Relaxed structures from a DFT study of interstitial F at the 1/2⟨110⟩ 60° dislocation in Cu (Fm-3m)

They can include metastable forms and reference structures, such as a clean host or a free molecule. Learned potentials proposed many of the starting structures, and made any amorphous part.

The defect in the dipole's cell (Cu630F), relaxed in PBEsol with the first 414 atoms held:
631
Lattice="38.3183 0 -0.6299 1.134 24.7042 0.6525 0 0 7.559" pbc="T T T"
Cu 37.302 9.267 -0.253
Cu 34.447 11.239 -0.177
Cu 31.819 0.883 -0.057
Cu 28.772 2.868 -0.083
Cu 25.798 4.902 -0.086
Cu 16.905 5.121 -0.135
Cu 22.924 6.986 -0.073
Cu 27.272 6.958 -0.053
Cu 31.613 7.018 -0.056
Cu 18.603 7.118 -0.092
Cu 35.933 7.139 -0.117
Cu 33.022 9.123 -0.106
Cu 30.176 11.139 -0.064
Cu 31.607 13.244 -0.091
Cu 36.321 1.027 0.007
Cu 33.232 2.956 -0.027
Cu 37.722 3.107 0.033
Cu 30.205 4.933 -0.049
Cu 34.618 5.036 -0.019
Cu 24.434 9.028 -0.037
Cu 28.729 9.04 -0.048
Cu 20.152 9.137 -0.045
Cu 1.882 7.311 0.271
Cu 33.239 19.514 0.436
Cu 34.638 21.572 0.59
Cu 36.044 23.65 0.636
Cu 2.519 1.179 0.718
Cu 0.779 5.183 0.729
Cu 37.773 19.651 0.664
Cu 39.147 21.733 0.676
Cu 3.948 3.23 0.837
Cu 36.519 17.538 0.844
Cu 7.054 1.239 0.867
Cu 38.01 13.446 0.908
Cu 11.574 1.232 0.953
Cu 8.514 3.272 1.002
Cu 5.376 5.264 1.049
Cu 36.582 11.314 0.997
Cu 35.155 15.408 1.004
Cu 13.071 3.241 1.051
Cu 19.151 5.034 1.129
Cu 14.624 5.216 1.125
Cu 9.965 5.306 1.124
Cu 38.073 7.225 1.056
Cu 35.164 9.186 1.094
Cu 33.741 13.292 1.095
Cu 34.068 0.947 1.237
Cu 31.001 2.902 1.207
Cu 28.002 4.907 1.194
Cu 32.408 4.977 1.225
Cu 20.756 7.04 1.176
Cu 25.098 6.959 1.198
Cu 29.444 6.98 1.209
Cu 33.777 7.071 1.185
Cu 16.478 7.215 1.163
Cu 8.213 7.37 1.197
Cu 12.332 7.409 1.169
Cu 26.582 9.021 1.222
Cu 22.288 9.067 1.22
Cu 30.876 9.075 1.191
Cu 18.027 9.23 1.212
Cu 13.807 9.441 1.219
Cu 9.595 9.493 1.25
Cu 28.043 11.108 1.226
Cu 32.311 11.181 1.15
Cu 35.471 3.026 1.258
Cu 36.843 5.107 1.274
Cu 5.38 9.435 1.33
Cu 6.79 11.538 1.327
Cu 15.279 11.455 1.26
Cu 11.032 11.574 1.276
Cu 8.23 13.638 1.325
Cu 12.496 13.624 1.302
Cu 9.696 15.72 1.333
Cu 6.839 17.767 1.347
Cu 3.883 19.775 1.335
Cu 2.234 23.81 1.326
Cu 4.005 7.338 1.35
Cu 2.533 11.462 1.442
Cu 3.964 13.57 1.393
Cu 1.111 15.571 1.445
Cu 5.401 15.675 1.358
Cu 2.503 17.683 1.365
Cu 11.186 17.778 1.36
Cu 8.288 19.837 1.367
Cu 5.296 21.849 1.355
Cu 9.753 21.882 1.421
Cu 6.732 23.905 1.412
Cu 1.119 9.351 1.524
Cu 11.227 23.913 1.505
Cu 0.26 1.11 1.93
Cu 35.528 19.575 1.856
Cu 36.899 21.653 1.904
Cu 33.785 23.576 1.852
Cu 38.3 23.733 1.927
Cu 1.669 3.186 1.986
Cu 38.663 17.619 2.031
Cu 4.785 1.219 2.052
Cu 9.318 1.248 2.18
Cu 6.231 3.251 2.2
Cu 3.078 5.236 2.17
Cu 38.716 11.397 2.162
Cu 37.29 15.494 2.156
Cu 34.39 17.446 2.242
Cu 15.343 3.156 2.32
Cu 10.794 3.279 2.294
Cu 37.302 9.267 2.267
Cu 34.447 11.239 2.343
Cu 35.876 13.363 2.262
Cu 28.772 2.868 2.437
Cu 25.798 4.902 2.434
Cu 16.905 5.121 2.384
Cu 7.662 5.286 2.365
Cu 12.299 5.29 2.387
Cu 22.924 6.986 2.447
Cu 18.603 7.118 2.427
Cu 35.933 7.139 2.403
Cu 14.389 7.326 2.424
Cu 10.282 7.41 2.438
Cu 33.022 9.123 2.414
Cu 31.607 13.244 2.429
Cu 33.018 15.344 2.383
Cu 31.819 0.883 2.463
Cu 36.321 1.027 2.526
Cu 33.232 2.956 2.492
Cu 30.205 4.933 2.47
Cu 34.618 5.036 2.501
Cu 27.272 6.958 2.466
Cu 31.613 7.018 2.463
Cu 6.117 7.343 2.503
Cu 24.434 9.028 2.483
Cu 28.729 9.04 2.472
Cu 20.152 9.137 2.475
Cu 15.915 9.339 2.473
Cu 7.49 9.461 2.54
Cu 11.7 9.499 2.49
Cu 30.176 11.139 2.456
Cu 17.398 11.351 2.517
Cu 13.156 11.537 2.525
Cu 37.722 3.107 2.552
Cu 4.665 11.505 2.634
Cu 8.911 11.566 2.556
Cu 6.098 13.609 2.611
Cu 10.362 13.648 2.569
Cu 14.627 13.561 2.56
Cu 7.548 15.706 2.6
Cu 11.843 15.705 2.593
Cu 4.669 17.732 2.61
Cu 9.011 17.784 2.611
Cu 1.675 19.72 2.579
Cu 6.086 19.815 2.609
Cu 10.493 19.836 2.647
Cu 3.066 21.799 2.589
Cu 7.524 21.876 2.647
Cu 4.482 23.87 2.623
Cu 3.256 9.406 2.669
Cu 1.828 13.517 2.715
Cu 3.254 15.63 2.651
Cu 11.98 21.866 2.709
Cu 8.982 23.918 2.724
Cu 1.882 7.311 2.79
Cu 33.239 19.514 2.956
Cu 34.638 21.572 3.11
Cu 2.519 1.179 3.238
Cu 0.779 5.183 3.249
Cu 37.773 19.651 3.183
Cu 39.147 21.733 3.195
Cu 36.044 23.65 3.156
Cu 7.054 1.239 3.387
Cu 3.948 3.23 3.357
Cu 38.01 13.446 3.427
Cu 36.519 17.538 3.364
Cu 11.574 1.232 3.472
Cu 8.514 3.272 3.521
Cu 36.582 11.314 3.517
Cu 35.155 15.408 3.524
Cu 13.071 3.241 3.571
Cu 19.151 5.034 3.649
Cu 14.624 5.216 3.644
Cu 5.376 5.264 3.569
Cu 9.965 5.306 3.644
Cu 38.073 7.225 3.576
Cu 35.164 9.186 3.614
Cu 33.741 13.292 3.615
Cu 31.001 2.902 3.727
Cu 28.002 4.907 3.713
Cu 32.408 4.977 3.744
Cu 20.756 7.04 3.696
Cu 25.098 6.959 3.718
Cu 29.444 6.98 3.729
Cu 33.777 7.071 3.705
Cu 16.478 7.215 3.683
Cu 8.213 7.37 3.717
Cu 12.332 7.409 3.689
Cu 26.582 9.021 3.741
Cu 22.288 9.067 3.739
Cu 30.876 9.075 3.711
Cu 18.027 9.23 3.732
Cu 13.807 9.441 3.739
Cu 28.043 11.108 3.746
Cu 32.311 11.181 3.669
Cu 34.068 0.947 3.757
Cu 35.471 3.026 3.777
Cu 36.843 5.107 3.793
Cu 5.38 9.435 3.849
Cu 9.595 9.493 3.769
Cu 6.79 11.538 3.847
Cu 15.279 11.455 3.779
Cu 11.032 11.574 3.796
Cu 8.23 13.638 3.844
Cu 12.496 13.624 3.822
Cu 2.234 23.81 3.846
Cu 4.005 7.338 3.87
Cu 3.964 13.57 3.913
Cu 5.401 15.675 3.878
Cu 9.696 15.72 3.853
Cu 2.503 17.683 3.885
Cu 6.839 17.767 3.866
Cu 11.186 17.778 3.88
Cu 3.883 19.775 3.854
Cu 8.288 19.837 3.887
Cu 5.296 21.849 3.875
Cu 9.753 21.882 3.941
Cu 6.732 23.905 3.932
Cu 1.119 9.351 4.043
Cu 2.533 11.462 3.961
Cu 1.111 15.571 3.965
Cu 11.227 23.913 4.024
Cu 0.26 1.11 4.449
Cu 35.528 19.575 4.376
Cu 36.899 21.653 4.424
Cu 33.785 23.576 4.372
Cu 38.3 23.733 4.447
Cu 1.669 3.186 4.505
Cu 38.663 17.619 4.55
Cu 4.785 1.219 4.571
Cu 9.318 1.248 4.7
Cu 6.231 3.251 4.719
Cu 3.078 5.236 4.69
Cu 38.716 11.397 4.681
Cu 37.29 15.494 4.676
Cu 15.343 3.156 4.84
Cu 10.794 3.279 4.814
Cu 37.302 9.267 4.786
Cu 35.876 13.363 4.781
Cu 34.39 17.446 4.762
Cu 16.905 5.121 4.904
Cu 7.662 5.286 4.885
Cu 12.299 5.29 4.907
Cu 18.603 7.118 4.947
Cu 35.933 7.139 4.922
Cu 14.389 7.326 4.943
Cu 33.022 9.123 4.934
Cu 34.447 11.239 4.862
Cu 31.607 13.244 4.948
Cu 33.018 15.344 4.902
Cu 31.819 0.883 4.982
Cu 36.321 1.027 5.046
Cu 28.772 2.868 4.956
Cu 33.232 2.956 5.012
Cu 25.798 4.902 4.953
Cu 30.205 4.933 4.99
Cu 34.618 5.036 5.02
Cu 22.924 6.986 4.966
Cu 27.272 6.958 4.986
Cu 31.613 7.018 4.983
Cu 6.117 7.343 5.022
Cu 10.282 7.41 4.958
Cu 24.434 9.028 5.003
Cu 28.729 9.04 4.992
Cu 20.152 9.137 4.994
Cu 15.915 9.339 4.992
Cu 11.7 9.499 5.01
Cu 30.176 11.139 4.975
Cu 17.398 11.351 5.037
Cu 13.156 11.537 5.045
Cu 37.722 3.107 5.072
Cu 7.49 9.461 5.06
Cu 8.911 11.566 5.076
Cu 6.098 13.609 5.131
Cu 10.362 13.648 5.089
Cu 14.627 13.561 5.08
Cu 7.548 15.706 5.12
Cu 11.843 15.705 5.113
Cu 4.669 17.732 5.129
Cu 9.011 17.784 5.13
Cu 1.675 19.72 5.099
Cu 6.086 19.815 5.129
Cu 3.066 21.799 5.109
Cu 4.482 23.87 5.142
Cu 3.256 9.406 5.188
Cu 4.665 11.505 5.153
Cu 1.828 13.517 5.234
Cu 3.254 15.63 5.17
Cu 10.493 19.836 5.167
Cu 7.524 21.876 5.167
Cu 11.98 21.866 5.229
Cu 8.982 23.918 5.244
Cu 1.882 7.311 5.31
Cu 33.239 19.514 5.476
Cu 34.638 21.571 5.63
Cu 37.773 19.651 5.703
Cu 39.147 21.733 5.715
Cu 36.044 23.65 5.675
Cu 2.519 1.179 5.758
Cu 0.779 5.183 5.768
Cu 7.054 1.239 5.907
Cu 3.948 3.23 5.877
Cu 38.01 13.446 5.947
Cu 36.519 17.538 5.883
Cu 11.574 1.232 5.992
Cu 8.514 3.272 6.041
Cu 36.582 11.314 6.036
Cu 35.155 15.408 6.043
Cu 13.071 3.241 6.09
Cu 5.376 5.264 6.088
Cu 38.073 7.225 6.096
Cu 35.164 9.186 6.133
Cu 33.741 13.292 6.134
Cu 31.001 2.902 6.247
Cu 28.002 4.907 6.233
Cu 19.151 5.034 6.168
Cu 14.624 5.216 6.164
Cu 9.965 5.306 6.164
Cu 20.756 7.04 6.215
Cu 25.098 6.959 6.237
Cu 29.444 6.98 6.249
Cu 33.777 7.071 6.224
Cu 16.478 7.215 6.202
Cu 8.213 7.37 6.236
Cu 12.332 7.409 6.209
Cu 30.876 9.075 6.231
Cu 32.311 11.181 6.189
Cu 34.068 0.947 6.277
Cu 35.471 3.026 6.297
Cu 32.408 4.977 6.264
Cu 36.843 5.107 6.313
Cu 26.582 9.021 6.261
Cu 22.288 9.067 6.259
Cu 18.027 9.23 6.251
Cu 13.807 9.441 6.258
Cu 9.595 9.493 6.289
Cu 28.043 11.108 6.265
Cu 15.279 11.455 6.299
Cu 11.032 11.574 6.316
Cu 12.496 13.624 6.342
Cu 4.005 7.338 6.389
Cu 5.38 9.435 6.369
Cu 6.79 11.538 6.367
Cu 3.964 13.57 6.433
Cu 8.23 13.638 6.364
Cu 5.401 15.675 6.397
Cu 9.696 15.72 6.373
Cu 2.503 17.683 6.404
Cu 6.839 17.767 6.386
Cu 11.186 17.778 6.4
Cu 3.883 19.775 6.374
Cu 8.288 19.837 6.406
Cu 5.296 21.849 6.395
Cu 2.234 23.81 6.365
Cu 2.533 11.462 6.481
Cu 1.111 15.571 6.484
Cu 9.753 21.882 6.461
Cu 6.732 23.905 6.452
Cu 11.227 23.913 6.544
Cu 1.119 9.351 6.563
Cu 35.528 19.575 6.895
Cu 36.899 21.653 6.944
Cu 33.785 23.576 6.892
Cu 0.26 1.11 6.969
Cu 1.669 3.186 7.025
Cu 38.3 23.733 6.966
Cu 4.785 1.219 7.091
Cu 38.663 17.619 7.07
Cu 9.318 1.248 7.22
Cu 6.231 3.251 7.239
Cu 3.078 5.236 7.209
Cu 38.716 11.397 7.201
Cu 37.29 15.494 7.196
Cu 10.794 3.279 7.334
Cu 35.876 13.363 7.301
Cu 34.39 17.446 7.281
Cu 15.343 3.156 7.359
Cu 7.662 5.286 7.405
Cu 12.299 5.29 7.426
Cu 33.018 15.344 7.422
Cu 6.117 7.343 7.542
Cu 14.389 7.326 7.463
Cu 10.282 7.41 7.478
Cu 15.915 9.339 7.512
Cu 11.7 9.499 7.53
Cu 7.49 9.461 7.58
Cu 17.398 11.351 7.556
Cu 13.156 11.537 7.565
Cu 8.911 11.566 7.595
Cu 10.362 13.648 7.61
Cu 14.627 13.561 7.599
Cu 7.548 15.706 7.64
Cu 11.843 15.705 7.633
Cu 4.669 17.732 7.649
Cu 1.675 19.72 7.619
Cu 6.086 19.815 7.648
Cu 3.066 21.799 7.628
Cu 3.256 9.406 7.708
Cu 4.665 11.505 7.673
Cu 6.098 13.609 7.651
Cu 3.254 15.63 7.69
Cu 9.011 17.784 7.651
Cu 10.493 19.836 7.686
Cu 7.524 21.876 7.688
Cu 11.98 21.866 7.75
Cu 4.482 23.87 7.662
Cu 1.828 13.517 7.754
Cu 8.982 23.918 7.763
Cu 18.334 1.001 -0.259
Cu 22.834 0.844 -0.215
Cu 19.852 2.972 -0.18
Cu 27.324 0.829 -0.145
Cu 24.317 2.868 -0.14
Cu 21.376 4.965 -0.119
Cu 25.913 11.088 -0.016
Cu 21.646 11.155 -0.005
Cu 23.117 13.178 0.027
Cu 27.362 13.179 -0.006
Cu 28.782 15.282 0.004
Cu 30.167 17.389 0.024
Cu 24.572 15.223 0.06
Cu 21.862 17.351 0.121
Cu 25.967 17.354 0.096
Cu 24.158 19.416 0.166
Cu 28.731 19.462 0.217
Cu 19.229 19.607 0.218
Cu 25.564 21.46 0.29
Cu 20.931 21.566 0.261
Cu 30.115 21.504 0.4
Cu 27.006 23.498 0.41
Cu 22.464 23.553 0.351
Cu 31.534 23.537 0.531
Cu 20.586 0.91 1.018
Cu 16.078 1.098 0.987
Cu 25.074 0.82 1.073
Cu 22.088 2.906 1.097
Cu 26.543 2.858 1.147
Cu 17.603 3.063 1.068
Cu 29.573 0.847 1.161
Cu 23.59 4.922 1.156
Cu 29.483 13.205 1.218
Cu 30.895 15.304 1.206
Cu 32.277 17.396 1.156
Cu 23.78 11.102 1.252
Cu 19.518 11.243 1.256
Cu 25.244 13.156 1.274
Cu 20.989 13.252 1.294
Cu 16.751 13.469 1.298
Cu 22.458 15.256 1.332
Cu 26.673 15.263 1.294
Cu 18.235 15.487 1.341
Cu 13.98 15.655 1.337
Cu 28.054 17.38 1.339
Cu 23.907 17.304 1.37
Cu 19.776 17.506 1.388
Cu 15.492 17.681 1.383
Cu 26.445 19.436 1.432
Cu 21.732 19.491 1.438
Cu 17.061 19.696 1.441
Cu 12.683 19.812 1.408
Cu 30.98 19.48 1.544
Cu 23.254 21.456 1.523
Cu 18.655 21.688 1.501
Cu 14.196 21.829 1.472
Cu 27.836 21.477 1.595
Cu 24.739 23.487 1.636
Cu 20.203 23.641 1.58
Cu 15.701 23.827 1.551
Cu 29.268 23.512 1.722
Cu 32.381 21.524 1.753
Cu 13.824 1.182 2.233
Cu 22.832 0.847 2.302
Cu 18.333 1.003 2.26
Cu 19.853 2.972 2.34
Cu 27.323 0.827 2.373
Cu 24.315 2.869 2.378
Cu 21.377 4.966 2.401
Cu 25.913 11.088 2.503
Cu 21.646 11.155 2.515
Cu 23.117 13.176 2.547
Cu 27.361 13.181 2.51
Cu 28.782 15.281 2.517
Cu 30.171 17.385 2.534
Cu 18.869 13.36 2.555
Cu 24.571 15.222 2.572
Cu 20.343 15.366 2.596
Cu 16.112 15.581 2.599
Cu 25.967 17.348 2.627
Cu 21.858 17.354 2.645
Cu 17.638 17.6 2.643
Cu 13.342 17.741 2.632
Cu 24.117 19.406 2.659
Cu 28.75 19.458 2.715
Cu 19.266 19.607 2.676
Cu 14.873 19.764 2.684
Cu 16.416 21.765 2.749
Cu 25.563 21.439 2.821
Cu 20.941 21.571 2.765
Cu 17.947 23.742 2.826
Cu 13.463 23.885 2.793
Cu 30.121 21.504 2.914
Cu 27.002 23.493 2.928
Cu 22.465 23.556 2.852
Cu 31.536 23.538 3.049
Cu 20.588 0.909 3.54
Cu 16.078 1.097 3.508
Cu 25.077 0.829 3.592
Cu 22.088 2.905 3.617
Cu 17.604 3.062 3.589
Cu 29.578 0.851 3.679
Cu 26.544 2.861 3.667
Cu 23.59 4.921 3.676
Cu 29.48 13.207 3.738
Cu 30.892 15.305 3.727
Cu 32.275 17.395 3.676
Cu 23.779 11.1 3.772
Cu 19.517 11.242 3.774
Cu 25.242 13.156 3.792
Cu 20.988 13.252 3.812
Cu 16.749 13.467 3.818
Cu 26.678 15.249 3.81
Cu 22.456 15.251 3.851
Cu 18.228 15.479 3.86
Cu 13.98 15.655 3.856
Cu 23.906 17.271 3.895
Cu 28.082 17.363 3.85
Cu 19.742 17.482 3.905
Cu 15.494 17.679 3.9
Cu 21.347 19.42 3.85
Cu 26.586 19.433 3.906
Cu 12.684 19.812 3.928
Cu 17.064 19.689 3.952
Cu 23.298 21.555 3.966
Cu 18.65 21.674 4.007
Cu 14.195 21.829 3.993
Cu 30.979 19.48 4.065
Cu 27.873 21.498 4.114
Cu 20.202 23.647 4.091
Cu 15.701 23.826 4.072
Cu 24.751 23.512 4.155
Cu 29.282 23.523 4.242
Cu 32.381 21.524 4.272
Cu 22.827 0.845 4.822
Cu 18.335 0.998 4.78
Cu 13.824 1.182 4.752
Cu 27.332 0.838 4.894
Cu 24.315 2.869 4.899
Cu 19.852 2.971 4.86
Cu 21.377 4.965 4.921
Cu 25.912 11.088 5.023
Cu 21.645 11.155 5.034
Cu 27.361 13.177 5.032
Cu 28.78 15.28 5.041
Cu 23.117 13.174 5.067
Cu 18.866 13.353 5.075
Cu 24.575 15.213 5.096
Cu 20.334 15.348 5.118
Cu 16.108 15.578 5.12
Cu 26.009 17.309 5.135
Cu 30.172 17.386 5.059
Cu 24.595 19.287 5.146
Cu 21.82 17.328 5.166
Cu 17.625 17.592 5.168
Cu 13.343 17.741 5.151
Cu 28.748 19.46 5.25
Cu 19.235 19.595 5.214
Cu 14.875 19.762 5.203
F 22.75 19.941 5.302
Cu 25.607 21.496 5.341
Cu 20.828 21.605 5.292
Cu 16.42 21.761 5.267
Cu 17.948 23.737 5.345
Cu 13.463 23.885 5.313
Cu 30.125 21.508 5.436
Cu 22.459 23.528 5.374
Cu 27.026 23.519 5.449
Cu 31.538 23.54 5.57
Cu 16.078 1.097 6.026
Cu 25.08 0.832 6.113
Cu 20.587 0.906 6.056
Cu 22.088 2.903 6.137
Cu 17.603 3.062 6.107
Cu 29.578 0.851 6.201
Cu 26.544 2.862 6.187
Cu 23.59 4.921 6.196
Cu 30.893 15.306 6.247
Cu 32.275 17.397 6.198
Cu 23.779 11.1 6.292
Cu 19.519 11.242 6.295
Cu 25.242 13.156 6.315
Cu 29.481 13.207 6.258
Cu 20.99 13.251 6.333
Cu 16.749 13.466 6.338
Cu 26.678 15.249 6.338
Cu 22.458 15.254 6.369
Cu 18.227 15.476 6.382
Cu 13.979 15.655 6.377
Cu 23.913 17.28 6.403
Cu 28.075 17.37 6.382
Cu 19.737 17.475 6.433
Cu 15.491 17.678 6.422
Cu 12.685 19.812 6.447
Cu 26.551 19.449 6.509
Cu 17.059 19.687 6.476
Cu 18.645 21.671 6.547
Cu 14.196 21.828 6.511
Cu 21.273 19.427 6.605
Cu 30.975 19.481 6.587
Cu 27.87 21.502 6.634
Cu 20.202 23.64 6.628
Cu 15.701 23.825 6.591
Cu 23.287 21.575 6.655
Cu 24.759 23.518 6.67
Cu 32.379 21.524 6.794
Cu 29.281 23.524 6.763
Cu 13.824 1.182 7.272
Cu 18.869 13.359 7.596
Cu 20.345 15.363 7.639
Cu 16.11 15.58 7.641
Cu 17.631 17.597 7.693
Cu 13.342 17.741 7.671
Cu 14.874 19.763 7.724
Cu 16.417 21.764 7.787
Cu 13.463 23.885 7.833
Cu 17.947 23.742 7.864
